Relaxed surfaces of Nb2VC2 (C2/m)

Miller indices refer to the conventional cell with roughly a = 9.8 Å, b = 4.5 Å, c = 6.1 Å, beta = 113.2°. A slab's termination, or an adsorbate's site, needn't be the most stable one. Unless it was free, the lattice is the bulk crystal's, which may come from another functional.

A (010) slab with O added as an adsorbate (16 C, 16 Nb, 1 O and 8 V atoms), relaxed in RPBE with the first 20 atoms held:
41
Lattice="6.0891 0 0 -2.2349 9.0481 0 0 0 21.5744" pbc="T T F"
C 0.158 1.523 6.022
C 3.697 7.525 6.022
C 3.483 4.473 6.064
C 0.372 4.575 6.064
Nb 4.611 0.168 6.258
Nb 1.819 3.004 6.273
V 5.032 3.177 6.268
V -1.178 5.871 6.268
Nb 2.035 6.044 6.273
Nb -0.757 8.88 6.258
C 4.532 0.029 8.405
V 3.037 1.358 8.396
Nb 0.095 1.564 8.434
C 1.815 2.996 8.411
Nb 3.472 4.39 8.426
Nb 0.382 4.658 8.426
C 2.039 6.052 8.411
Nb 3.759 7.484 8.434
V 0.817 7.69 8.396
C -0.678 9.019 8.405
Nb 4.543 0.123 10.636
Nb -0.691 8.929 10.638
C 0.114 1.534 10.654
Nb 1.839 2.985 10.651
V 4.982 3.173 10.702
C 3.49 4.498 10.696
C 0.363 4.554 10.697
V -1.13 5.877 10.704
Nb 2.015 6.067 10.651
C 3.74 7.517 10.654
V 2.979 1.338 12.764
Nb 0.131 1.505 12.775
Nb 3.72 7.55 12.775
V 0.873 7.717 12.766
Nb 3.448 4.394 12.927
Nb 0.405 4.66 12.926
C 4.535 0.067 12.984
C 1.788 3.004 13.018
C 2.063 6.05 13.02
C -0.683 8.987 12.984
O 4.97 4.522 14.167

A (20-1) slab (8 C, 8 Nb and 4 V atoms), relaxed in RPBE:
20
Lattice="4.5296 0 0 2.2648 6.1473 0 0 0 21.6922" pbc="T T F"
C 2.265 5.056 7.345
C 2.265 1.13 7.363
Nb 4.53 1.061 7.495
Nb 4.53 5.162 7.581
V 2.265 3.092 7.797
V 2.265 1.046 9.483
Nb 2.265 5.243 9.744
C 4.53 5.161 9.706
Nb 4.53 2.963 9.831
C 2.265 3.054 9.756
Nb 2.265 3.002 11.948
C 2.265 5.191 11.936
Nb 4.53 5.282 11.861
C 4.53 3.084 11.986
V 4.53 1.052 12.209
V 2.265 5.154 13.895
Nb 4.53 3.084 14.111
Nb 2.265 1.037 14.197
C 4.53 0.968 14.329
C 2.265 3.189 14.347

A (20-1) slab with O added as an adsorbate (16 C, 16 Nb, 1 O and 8 V atoms), relaxed in RPBE with the first 20 atoms held:
41
Lattice="2.2648 6.1473 0 -9.0592 0 0 0 0 21.6922" pbc="T T F"
C -6.794 1.13 6.113
C -2.265 1.13 6.113
C -6.794 5.056 6.095
C -2.265 5.056 6.095
Nb -4.53 1.061 6.245
Nb 0 1.061 6.245
Nb -4.53 5.162 6.331
Nb 0 5.162 6.331
V -6.794 3.092 6.547
V -2.265 3.092 6.547
V -6.794 1.046 8.233
V -2.265 1.046 8.233
C -6.794 3.054 8.506
C -2.265 3.054 8.506
Nb -6.794 5.243 8.494
C -4.53 5.161 8.456
Nb -2.265 5.243 8.494
C 0 5.161 8.456
Nb -4.53 2.963 8.581
Nb 0 2.963 8.581
Nb -4.529 5.279 10.557
Nb -0.001 5.307 10.606
Nb -6.801 3.04 10.698
Nb -2.26 3.013 10.693
C -4.531 3.081 10.739
C -0.001 3.105 10.742
C -6.783 5.209 10.725
C -2.278 5.191 10.719
V -4.535 1.045 10.95
V 0.01 1.063 10.961
V -6.567 5.191 12.705
V -2.496 5.168 12.693
Nb -2.257 1.046 12.919
Nb -4.535 3.091 12.859
Nb 0 3.139 12.857
C -4.51 0.98 13.043
C -0.018 1.038 13.039
Nb -6.802 1.074 12.96
C -6.823 3.222 13.1
C -2.248 3.16 13.067
O -4.532 5.167 13.477
